Relaxed structures from a DFT study of Co on Al's site at the top of the slip by [001] on (110) in RuAl (Pm-3m)

They can include metastable forms and reference structures, such as a clean host or a free molecule. Learned potentials proposed many of the starting structures, and made any amorphous part.

A guest at one site (Al59CoRu60, net moment 1 μB), relaxed in r2SCAN with the slip held:
120
Lattice="0 8.4377 0 -8.9495 0 0 -1.4916 0 21.4073" pbc="T T T"
Al -4.475 0 1.021
Al -1.492 0.002 1.021
Ru -2.984 2.109 1.028
Al -7.458 4.23 1.009
Al -4.475 4.218 1.021
Al -1.492 4.217 1.021
Ru -2.982 6.328 1.04
Al -7.458 8.427 1.009
Ru -8.939 2.109 1.063
Ru -5.975 2.109 1.062
Ru -8.955 6.328 1.057
Ru -5.96 6.328 1.056
Ru -8.934 0.027 3.124
Ru -5.98 0.029 3.124
Ru -8.934 4.191 3.124
Ru -5.98 4.19 3.124
Ru -2.984 4.226 3.123
Ru -2.984 8.43 3.123
Co -7.46 2.109 3.154
Al -4.457 2.109 3.157
Al -1.509 2.109 3.156
Al -7.457 6.328 3.159
Al -4.471 6.328 3.159
Al -1.496 6.328 3.16
Al -4.474 0.002 5.228
Al -1.493 0 5.226
Ru -8.934 2.109 5.239
Ru -5.985 2.109 5.238
Al -7.457 4.236 5.239
Al -4.474 4.216 5.228
Al -1.493 4.219 5.226
Al -7.457 8.421 5.239
Ru -2.981 2.109 5.278
Ru -8.957 6.328 5.255
Ru -5.957 6.328 5.256
Ru -2.985 6.328 5.269
Ru -8.952 0.007 7.334
Ru -5.962 0.008 7.335
Ru -8.952 4.211 7.334
Ru -5.962 4.211 7.335
Ru -2.982 4.22 7.34
Ru -2.982 8.436 7.34
Al -7.459 2.109 7.384
Al -4.472 2.109 7.392
Al -1.496 2.109 7.394
Al -7.458 6.328 7.377
Al -4.48 6.328 7.385
Al -1.488 6.328 7.382
Al -7.458 -0.001 9.301
Al -4.475 0 9.307
Al -1.49 0 9.307
Al -7.458 4.22 9.301
Al -4.475 4.219 9.307
Al -1.49 4.219 9.307
Ru -8.95 2.109 9.611
Ru -5.97 2.109 9.613
Ru -2.984 2.109 9.616
Ru -8.946 6.328 9.605
Ru -5.97 6.328 9.606
Ru -2.982 6.328 9.614
Ru -4.474 0 11.75
Ru -1.492 0.001 11.75
Ru -7.457 4.22 11.746
Ru -4.474 4.219 11.75
Ru -1.492 4.218 11.75
Ru -7.457 8.437 11.746
Al -8.949 2.109 12.053
Al -5.966 2.109 12.055
Al -2.984 2.109 12.057
Al -8.951 6.328 12.053
Al -5.967 6.328 12.053
Al -2.983 6.328 12.057
Al -8.949 0 13.974
Al -5.966 0 13.974
Al -2.982 0 13.975
Ru -7.459 2.109 14.022
Ru -4.476 2.109 14.024
Ru -1.491 2.109 14.023
Al -8.949 4.219 13.974
Al -5.966 4.219 13.974
Al -2.982 4.219 13.975
Ru -7.459 6.328 14.023
Ru -4.476 6.328 14.024
Ru -1.492 6.328 14.024
Ru -7.458 0 16.094
Ru -4.475 -0.001 16.095
Ru -1.491 0 16.094
Al -8.95 2.109 16.134
Al -5.968 2.109 16.132
Al -2.982 2.109 16.132
Ru -7.458 4.219 16.094
Ru -4.475 4.22 16.095
Ru -1.491 4.219 16.094
Al -8.95 6.328 16.135
Al -5.968 6.328 16.136
Al -2.982 6.328 16.136
Al -8.95 0 18.208
Al -5.966 0 18.204
Al -2.982 0 18.204
Ru -7.458 2.109 18.236
Ru -4.474 2.109 18.235
Ru -1.492 2.109 18.237
Al -8.95 4.219 18.208
Al -5.966 4.218 18.204
Al -2.982 4.219 18.204
Ru -7.458 6.328 18.244
Ru -4.475 6.328 18.242
Ru -1.492 6.328 18.244
Ru -7.455 0.005 20.325
Ru -1.495 0.005 20.326
Al -8.949 2.109 20.343
Al -5.964 2.109 20.335
Al -2.985 2.109 20.335
Ru -7.455 4.214 20.325
Ru -4.475 4.221 20.321
Ru -1.495 4.214 20.326
Al -5.971 6.328 20.349
Al -2.977 6.328 20.348
Ru -4.475 8.435 20.321
Al -8.95 6.328 20.351

A guest at one site (Al59CoRu60, net moment 8.8 μB), relaxed in r2SCAN with the slip held:
120
Lattice="0 8.4377 0 -8.9495 0 0 -1.4916 0 21.4073" pbc="T T T"
Al -7.459 0 1.017
Al -4.477 0 1.015
Al -1.49 0 1.014
Ru -8.948 2.11 1.041
Ru -5.967 2.11 1.042
Ru -2.983 2.11 1.04
Al -7.458 4.219 1.022
Al -4.477 4.219 1.019
Al -1.49 4.219 1.02
Ru -8.948 6.328 1.041
Ru -5.967 6.328 1.042
Ru -2.983 6.328 1.04
Ru -8.95 0 3.119
Ru -5.966 0 3.119
Ru -2.983 0 3.115
Ru -8.95 4.219 3.128
Ru -5.965 4.219 3.127
Ru -2.982 4.219 3.123
Al -7.458 2.111 3.164
Al -4.476 2.11 3.158
Al -1.491 2.11 3.159
Al -7.458 6.327 3.164
Al -4.476 6.327 3.158
Al -1.491 6.328 3.159
Al -7.457 0 5.215
Al -4.467 0 5.219
Al -1.5 0 5.217
Al -7.456 4.219 5.228
Al -4.477 4.219 5.23
Al -1.49 4.219 5.23
Ru -8.953 2.102 5.275
Ru -5.963 2.102 5.274
Ru -2.984 2.111 5.265
Ru -8.953 6.336 5.275
Ru -5.963 6.336 5.274
Ru -2.984 6.327 5.265
Ru -2.982 0 7.339
Ru -8.949 4.219 7.346
Ru -5.965 4.219 7.347
Ru -2.983 4.219 7.34
Ru -8.932 0 7.351
Ru -5.985 0 7.353
Al -7.458 2.124 7.377
Al -4.468 2.11 7.383
Al -1.5 2.11 7.382
Al -7.458 6.313 7.377
Al -4.468 6.327 7.383
Al -1.5 6.327 7.382
Co -7.46 0 9.323
Al -4.473 0 9.313
Al -1.492 0 9.314
Al -7.458 4.219 9.322
Al -4.472 4.219 9.308
Al -1.494 4.219 9.307
Ru -8.937 2.088 9.601
Ru -5.98 2.086 9.602
Ru -2.982 2.109 9.617
Ru -8.937 6.35 9.601
Ru -2.982 6.329 9.617
Ru -5.98 6.352 9.602
Ru -7.455 0 11.741
Ru -4.46 4.219 11.746
Ru -1.505 4.219 11.742
Ru -4.488 0 11.751
Ru -1.48 0 11.752
Ru -7.46 4.219 11.766
Al -8.956 2.119 12.052
Al -5.961 2.121 12.053
Al -2.983 2.104 12.059
Al -8.956 6.318 12.052
Al -5.961 6.316 12.053
Al -2.983 6.334 12.059
Al -8.955 0 13.979
Al -5.96 0 13.98
Al -2.983 0 13.974
Ru -7.458 2.104 14.02
Ru -4.476 2.109 14.026
Ru -1.491 2.109 14.025
Al -8.952 4.219 13.966
Al -5.964 4.219 13.965
Al -2.982 4.219 13.972
Ru -7.458 6.333 14.02
Ru -4.476 6.328 14.026
Ru -1.491 6.329 14.025
Ru -7.458 0 16.093
Ru -4.474 0 16.096
Ru -1.491 0 16.095
Al -8.95 2.11 16.134
Al -5.967 2.11 16.134
Al -2.983 2.11 16.135
Ru -7.457 4.219 16.089
Ru -4.475 4.219 16.091
Ru -1.491 4.219 16.092
Al -8.95 6.327 16.134
Al -5.967 6.328 16.134
Al -2.983 6.328 16.135
Al -8.948 0 18.202
Al -5.968 0 18.203
Al -2.983 0 18.204
Ru -7.458 2.111 18.238
Ru -4.475 2.11 18.24
Ru -1.492 2.109 18.24
Al -8.95 4.219 18.2
Al -5.966 4.219 18.201
Al -2.982 4.219 18.201
Ru -7.458 6.327 18.238
Ru -4.475 6.328 18.24
Ru -1.492 6.328 18.24
Ru -7.459 0 20.319
Ru -4.476 0 20.32
Ru -1.491 0 20.319
Al -8.949 2.109 20.343
Al -5.967 2.11 20.344
Al -2.982 2.109 20.344
Ru -7.459 4.219 20.32
Ru -4.475 4.219 20.321
Ru -1.491 4.219 20.321
Al -8.949 6.328 20.343
Al -5.967 6.328 20.344
Al -2.982 6.328 20.344

A guest at one site (Al59CoRu60, net moment 8.3 μB), relaxed in r2SCAN with the slip held:
120
Lattice="0 8.4377 0 -8.9495 0 0 -1.4916 0 21.4073" pbc="T T T"
Al -4.476 0.001 1.018
Al -1.491 0.001 1.018
Ru -8.947 2.109 1.041
Ru -5.968 2.109 1.041
Ru -2.983 2.109 1.037
Al -7.459 4.221 1.025
Al -4.476 4.218 1.018
Al -1.491 4.218 1.018
Ru -8.95 6.328 1.046
Ru -5.965 6.328 1.047
Ru -2.983 6.328 1.042
Al -7.459 8.435 1.025
Ru -8.954 0.005 3.129
Ru -5.962 0.005 3.128
Ru -8.954 4.214 3.129
Ru -5.962 4.214 3.128
Ru -2.983 4.22 3.121
Ru -2.983 8.436 3.121
Al -7.459 2.109 3.16
Al -4.473 2.109 3.154
Al -1.494 2.109 3.155
Al -7.458 6.328 3.165
Al -4.479 6.328 3.162
Al -1.487 6.328 3.161
Al -4.471 0.003 5.226
Al -1.495 0.003 5.226
Al -7.458 4.236 5.214
Al -4.471 4.215 5.226
Al -1.495 4.216 5.226
Al -7.458 8.42 5.214
Ru -8.93 2.109 5.303
Ru -5.988 2.109 5.303
Ru -2.983 2.109 5.258
Ru -8.958 6.328 5.285
Ru -5.957 6.328 5.285
Ru -2.983 6.328 5.267
Ru -8.94 0.022 7.33
Ru -5.974 0.021 7.331
Ru -8.94 4.196 7.33
Ru -5.974 4.198 7.331
Ru -2.983 4.227 7.338
Ru -2.983 8.429 7.338
Co -7.455 2.109 7.406
Al -4.458 2.109 7.387
Al -1.511 2.109 7.386
Al -7.459 6.328 7.39
Al -4.471 6.328 7.395
Al -1.496 6.328 7.394
Al -7.458 0.009 9.309
Al -7.458 4.21 9.309
Al -4.472 4.224 9.304
Al -1.493 4.225 9.303
Al -4.472 8.433 9.304
Al -1.493 8.431 9.303
Ru -8.968 2.109 9.591
Ru -5.951 2.109 9.599
Ru -2.982 2.109 9.615
Ru -8.944 6.328 9.609
Ru -5.973 6.328 9.609
Ru -2.982 6.328 9.612
Ru -4.475 0.002 11.746
Ru -1.492 0.002 11.745
Ru -4.475 4.217 11.746
Ru -1.492 4.217 11.745
Ru -7.456 4.228 11.751
Ru -7.456 8.428 11.751
Al -8.947 2.109 12.043
Al -5.968 2.109 12.047
Al -2.984 2.109 12.057
Al -8.954 6.328 12.056
Al -5.963 6.328 12.056
Al -2.983 6.328 12.056
Al -8.95 0 13.971
Al -5.965 0 13.973
Al -2.983 0.001 13.973
Ru -7.458 2.109 14.017
Ru -4.476 2.109 14.021
Ru -1.489 2.109 14.02
Al -8.95 4.219 13.971
Al -5.965 4.219 13.973
Al -2.983 4.217 13.973
Ru -7.459 6.328 14.025
Ru -4.475 6.328 14.025
Ru -1.494 6.328 14.026
Ru -7.457 0 16.091
Ru -4.475 0 16.093
Ru -1.491 0 16.091
Al -8.949 2.109 16.132
Al -5.967 2.109 16.132
Al -2.984 2.109 16.132
Ru -7.457 4.219 16.091
Ru -4.475 4.219 16.093
Ru -1.491 4.218 16.091
Al -8.95 6.328 16.135
Al -5.967 6.328 16.135
Al -2.983 6.328 16.137
Al -8.949 0 18.201
Al -5.967 0 18.202
Al -2.982 0 18.202
Ru -7.458 2.109 18.238
Ru -4.474 2.109 18.239
Ru -1.491 2.109 18.237
Al -8.949 4.219 18.201
Al -5.967 4.218 18.202
Al -2.982 4.219 18.202
Ru -7.459 6.328 18.24
Ru -4.476 6.328 18.242
Ru -1.492 6.328 18.241
Ru -7.46 0 20.321
Ru -4.475 0 20.32
Ru -1.491 0 20.32
Al -8.95 2.109 20.343
Al -5.967 2.109 20.342
Al -2.981 2.109 20.342
Ru -7.46 4.219 20.321
Ru -4.475 4.219 20.32
Ru -1.491 4.219 20.32
Al -8.949 6.328 20.347
Al -5.968 6.328 20.346
Al -2.981 6.328 20.346

A guest at one site (Al59CoRu60, net moment 8.5 μB), relaxed in r2SCAN with the slip held:
120
Lattice="0 8.4377 0 -8.9495 0 0 -1.4916 0 21.4073" pbc="T T T"
Al -7.459 0 1.024
Al -4.471 0 1.012
Al -1.494 0 1.014
Ru -8.953 2.103 1.045
Ru -5.962 2.103 1.045
Ru -2.983 2.111 1.04
Al -7.459 4.219 1.025
Al -4.481 4.219 1.023
Al -1.485 4.219 1.022
Ru -8.953 6.335 1.045
Ru -5.962 6.335 1.045
Ru -2.983 6.327 1.04
Ru -5.978 0 3.148
Ru -2.985 0 3.113
Al -7.458 2.125 3.146
Ru -8.957 4.219 3.139
Ru -5.96 4.219 3.137
Ru -2.982 4.219 3.121
Al -7.458 6.313 3.146
Ru -8.934 0 3.154
Al -4.474 2.109 3.16
Al -1.492 2.107 3.159
Al -4.474 6.328 3.16
Al -1.492 6.33 3.159
Co -7.454 0 5.214
Al -4.458 0 5.23
Al -1.51 0 5.229
Al -7.458 4.219 5.227
Al -4.47 4.219 5.226
Al -1.497 4.219 5.228
Ru -8.933 2.082 5.269
Ru -5.983 2.082 5.271
Ru -2.984 2.116 5.268
Ru -2.984 6.322 5.268
Ru -8.933 6.356 5.269
Ru -5.983 6.356 5.271
Ru -8.939 0 7.317
Ru -5.976 0 7.319
Ru -2.982 0 7.348
Ru -8.954 4.219 7.325
Ru -5.96 4.219 7.325
Ru -2.983 4.219 7.339
Al -7.459 2.117 7.4
Al -4.472 2.108 7.386
Al -1.495 2.109 7.385
Al -7.459 6.321 7.4
Al -4.472 6.33 7.386
Al -1.495 6.328 7.385
Al -7.459 0 9.303
Al -4.473 0 9.31
Al -1.491 0 9.308
Al -7.457 4.219 9.298
Al -4.476 4.219 9.304
Al -1.49 4.219 9.304
Ru -8.954 2.108 9.607
Ru -5.964 2.107 9.607
Ru -2.983 2.11 9.611
Ru -8.954 6.33 9.607
Ru -5.964 6.33 9.607
Ru -2.983 6.328 9.611
Ru -7.456 0 11.746
Ru -1.488 0 11.749
Ru -7.456 4.219 11.74
Ru -4.475 4.219 11.747
Ru -1.495 4.219 11.747
Ru -4.474 0 11.751
Al -8.95 2.111 12.053
Al -5.967 2.109 12.053
Al -2.984 2.109 12.055
Al -8.95 6.327 12.053
Al -5.967 6.329 12.053
Al -2.984 6.329 12.055
Al -8.948 0 13.975
Al -5.965 0 13.975
Al -2.982 0 13.976
Ru -7.458 2.11 14.022
Ru -4.476 2.11 14.023
Ru -1.492 2.11 14.023
Al -8.95 4.219 13.972
Al -5.965 4.219 13.974
Al -2.983 4.219 13.975
Ru -7.458 6.328 14.022
Ru -4.476 6.328 14.023
Ru -1.492 6.328 14.023
Ru -7.458 0 16.092
Ru -4.474 0 16.094
Ru -1.49 0 16.093
Al -8.95 2.11 16.134
Al -5.967 2.109 16.134
Al -2.983 2.11 16.134
Ru -7.458 4.219 16.092
Ru -4.476 4.219 16.095
Ru -1.491 4.219 16.094
Al -8.95 6.328 16.134
Al -5.967 6.328 16.134
Al -2.983 6.328 16.134
Al -8.949 0 18.204
Al -5.968 0 18.202
Al -2.981 0 18.202
Ru -7.459 2.11 18.24
Ru -4.475 2.11 18.241
Ru -1.491 2.109 18.239
Al -8.95 4.219 18.204
Al -5.968 4.219 18.204
Al -2.982 4.219 18.204
Ru -7.459 6.328 18.24
Ru -4.475 6.328 18.241
Ru -1.491 6.328 18.239
Ru -7.46 0 20.32
Ru -4.474 0 20.316
Ru -1.49 0 20.321
Al -8.95 2.112 20.349
Al -5.967 2.109 20.344
Al -2.982 2.11 20.344
Ru -7.457 4.219 20.326
Ru -4.476 4.219 20.323
Ru -1.493 4.219 20.324
Al -8.95 6.326 20.349
Al -5.967 6.329 20.344
Al -2.982 6.328 20.344

A guest at one site (Al59CoRu60, net moment 8.7 μB), relaxed in r2SCAN with the slip held:
120
Lattice="0 8.4377 0 -8.9495 0 0 -1.4916 0 21.4073" pbc="T T T"
Co -7.458 0 1.023
Al -4.458 0 1.019
Al -1.509 0 1.018
Ru -8.936 2.083 1.042
Ru -5.979 2.083 1.04
Ru -2.983 2.116 1.04
Al -7.458 4.219 1.019
Al -4.47 4.219 1.019
Al -1.497 4.219 1.019
Ru -2.983 6.321 1.04
Ru -8.936 6.355 1.042
Ru -5.979 6.355 1.04
Ru -8.939 0 3.097
Ru -5.977 0 3.098
Ru -2.982 0 3.132
Ru -8.954 4.219 3.108
Ru -5.961 4.219 3.109
Ru -2.984 4.219 3.123
Al -7.458 2.121 3.169
Al -4.475 2.108 3.156
Al -1.493 2.109 3.157
Al -7.458 6.316 3.169
Al -4.475 6.329 3.156
Al -1.493 6.329 3.157
Al -7.458 0 5.224
Al -4.469 0 5.237
Al -1.496 0 5.236
Al -7.457 4.219 5.223
Al -4.48 4.219 5.225
Al -1.486 4.219 5.224
Ru -8.954 2.104 5.263
Ru -5.962 2.103 5.263
Ru -2.983 2.112 5.266
Ru -8.954 6.334 5.263
Ru -5.962 6.334 5.263
Ru -2.983 6.326 5.266
Ru -8.947 0 7.339
Ru -5.968 0 7.34
Ru -2.983 0 7.343
Ru -8.95 4.219 7.333
Ru -5.964 4.219 7.334
Ru -2.982 4.219 7.337
Al -7.458 2.111 7.38
Al -4.475 2.109 7.386
Al -1.493 2.109 7.386
Al -7.458 6.326 7.38
Al -4.475 6.329 7.386
Al -1.493 6.329 7.386
Al -7.458 0 9.307
Al -4.477 0 9.307
Al -1.489 0 9.307
Al -7.457 4.219 9.302
Al -4.476 4.219 9.305
Al -1.49 4.219 9.304
Ru -8.949 2.11 9.613
Ru -5.968 2.11 9.614
Ru -2.983 2.11 9.613
Ru -8.949 6.327 9.613
Ru -5.968 6.328 9.614
Ru -2.983 6.328 9.613
Ru -7.456 0 11.749
Ru -4.475 0 11.75
Ru -1.489 0 11.748
Ru -7.459 4.219 11.746
Ru -4.475 4.219 11.748
Ru -1.491 4.219 11.748
Al -8.95 2.11 12.056
Al -5.967 2.11 12.056
Al -2.983 2.11 12.056
Al -8.95 6.328 12.056
Al -5.967 6.328 12.056
Al -2.983 6.328 12.056
Al -8.949 0 13.974
Al -5.966 0 13.974
Al -2.981 0 13.973
Ru -7.459 2.109 14.025
Ru -4.476 2.11 14.025
Ru -1.491 2.109 14.024
Al -8.949 4.219 13.976
Al -5.967 4.219 13.975
Al -2.981 4.219 13.975
Ru -7.459 6.328 14.025
Ru -4.476 6.328 14.025
Ru -1.491 6.328 14.024
Ru -7.459 0 16.092
Ru -4.474 0 16.09
Ru -1.49 0 16.092
Al -8.951 2.112 16.14
Al -5.967 2.109 16.135
Al -2.982 2.11 16.135
Ru -7.456 4.219 16.096
Ru -4.475 4.219 16.095
Ru -1.493 4.219 16.096
Al -8.951 6.326 16.14
Al -5.967 6.329 16.135
Al -2.982 6.328 16.135
Al -8.949 0 18.205
Al -5.965 0 18.196
Al -2.984 0 18.197
Ru -7.454 2.104 18.244
Ru -4.475 2.111 18.24
Ru -1.495 2.103 18.245
Al -8.95 4.219 18.207
Al -5.971 4.219 18.206
Al -2.977 4.219 18.206
Ru -7.454 6.334 18.244
Ru -4.475 6.327 18.24
Ru -1.495 6.334 18.245
Ru -7.471 0 20.346
Ru -4.476 0 20.311
Ru -1.477 0 20.348
Al -8.949 2.123 20.334
Al -5.966 2.109 20.344
Al -2.983 2.108 20.344
Ru -7.453 4.219 20.334
Ru -4.475 4.219 20.319
Ru -1.499 4.219 20.335
Al -8.949 6.315 20.334
Al -5.966 6.329 20.344
Al -2.983 6.33 20.344
